Relaxed point defects in Zn8Li16Al16Se37S2 (P1)

Each is one defect in a periodic cell, named by the atoms that it adds and removes. Nearby atoms may have rearranged, and its site needn't be the most stable one. Unless it was free, the lattice is the bulk crystal's, which may come from another functional.

One Zn vacancy (Al16Li16S2Se37Zn7), relaxed in r2SCAN:
78
Lattice="0.0445 0.0907 -10.9618 0.2529 -12.6401 -21.9215 -12.8527 0.1798 -21.9232" pbc="T T T"
Se -10.681 -11.96 -48.07
Al -11.305 -10.098 -46.769
Zn -8.312 -11.228 -44.477
Se -12.072 -8.15 -42.664
Zn -11.628 -9.744 -40.947
Se -9.454 -9.483 -39.881
Se -10.818 -5.784 -39.83
Li -8.665 -11.532 -38.365
Al -10.187 -7.654 -38.416
S -6.579 -11.008 -37.165
S -11.902 -8.406 -37.177
Se -8.264 -6.989 -37.211
Li -7.421 -9.028 -35.925
Li -12.695 -6.525 -35.849
Se -9.457 -9.522 -34.527
Se -10.758 -5.695 -34.455
Se -4.247 -12.253 -34.394
Se -5.524 -8.295 -34.39
Se -12.173 -1.895 -34.284
Li -10.031 -7.643 -33.059
Al -6.234 -6.447 -33.05
Al -11.443 -3.814 -33.107
Li -4.953 -10.306 -32.938
Se -9.551 -3.208 -31.806
Se -2.859 -9.674 -31.663
Se -7.023 -10.973 -31.583
Se -8.052 -7.134 -31.632
Al -2.25 -11.6 -30.403
Al -7.524 -9.053 -30.336
Li -8.855 -5.13 -30.347
Li -3.669 -7.731 -30.239
Zn -10.08 -1.871 -29.955
Se -4.11 -12.194 -28.914
Se -0.411 -11.083 -28.927
Se -5.689 -8.586 -28.869
Se -6.865 -4.438 -28.944
Se -12.171 -2.031 -28.898
Li -6.204 -6.467 -27.557
Al -7.554 -2.606 -27.592
Al -4.906 -10.39 -27.49
Li -1.025 -8.999 -27.502
Zn -11.541 -3.874 -27.461
Zn -12.732 -0.154 -27.468
Se -3.074 -9.673 -26.159
Se -9.424 -3.334 -26.186
Se -4.229 -5.925 -26.145
Al -3.688 -7.783 -24.807
Al -8.896 -5.263 -24.807
Li -4.965 -3.998 -24.789
Li -10.299 -1.303 -24.793
Li -2.235 -11.607 -24.711
Se -8.18 -0.666 -23.614
Se -7.005 -4.71 -23.463
Se -0.201 -10.952 -23.366
Se -1.773 -7.273 -23.443
Al -1.092 -9.157 -22.148
Li -2.43 -5.255 -22.069
Li -7.586 -2.612 -22.148
Se -5.577 -2.078 -20.756
Se -4.469 -5.841 -20.685
Al -5.036 -3.925 -19.356
Al 0.104 -6.466 -19.301
Li -6.378 -0.204 -19.321
Se -1.695 -7.126 -17.975
Se -3.132 -3.396 -18.008
Se -8.331 -0.857 -17.892
Zn -2.416 -5.283 -16.562
Zn -3.679 -1.489 -16.606
Se -5.712 -2.065 -15.249
Se -1.803 -0.864 -15.172
Se -0.541 -4.597 -15.122
Al -6.326 -0.144 -13.907
Al -1.129 -2.703 -13.758
Se -3.057 -3.308 -12.465
Al -3.749 -1.455 -11.116
Se -1.87 -0.737 -9.867
Se -0.408 -4.752 -9.794
Li -1.237 -2.743 -8.498
